Relaxed structures from a DFT study of gaseous Mg(iPr)Cl; name: chloro(isopropyl)magnesium

They can include metastable forms and fragments. An ion may have rearranged or come apart. Learned potentials proposed many of the starting structures.

The neutral form of Mg(iPr)Cl (3 C, 1 Cl, 7 H and 1 Mg atoms, singlet), relaxed in ωB97X-D3(BJ):
12
pbc="F F F"
Mg 0.986 -0.445 1.8
C -1.242 -0.642 -0.233
C 0.259 -0.324 -0.154
C 0.549 1.036 -0.806
H -1.606 -0.597 -1.269
H -1.839 0.077 0.339
H -1.48 -1.639 0.149
H 0.79 -1.089 -0.736
H 1.619 1.264 -0.842
H 0.06 1.857 -0.268
H 0.176 1.073 -1.839
Cl 1.728 -0.57 3.859

The cation of Mg(iPr)Cl (3 C, 1 Cl, 7 H and 1 Mg atoms, charge +1, doublet), relaxed in ωB97X-D3(BJ):
12
pbc="F F F"
Mg 1.338 0.744 -0.762
C -1.14 0.766 -0.193
C -0.435 -0.54 -0.437
C 0.406 -1.162 0.642
H -0.555 1.51 0.378
H -1.528 1.222 -1.107
H -2.009 0.578 0.456
H -0.839 -1.195 -1.203
H 1.035 -1.978 0.279
H -0.264 -1.597 1.4
H 1.017 -0.448 1.224
Cl 2.974 2.099 -0.677

The anion of Mg(iPr)Cl (3 C, 1 Cl, 7 H and 1 Mg atoms, charge -1, doublet), relaxed in ωB97X-D3(BJ):
12
pbc="F F F"
Mg 0.258 2.057 0.925
C -1.109 -0.064 -0.772
C -0.362 0.019 0.562
C 0.865 -0.896 0.519
H -0.5 0.342 -1.59
H -2.045 0.509 -0.756
H -1.368 -1.101 -1.055
H -1.032 -0.337 1.357
H 1.386 -0.932 1.485
H 0.613 -1.938 0.248
H 1.594 -0.545 -0.224
Cl 1.699 2.885 -0.699
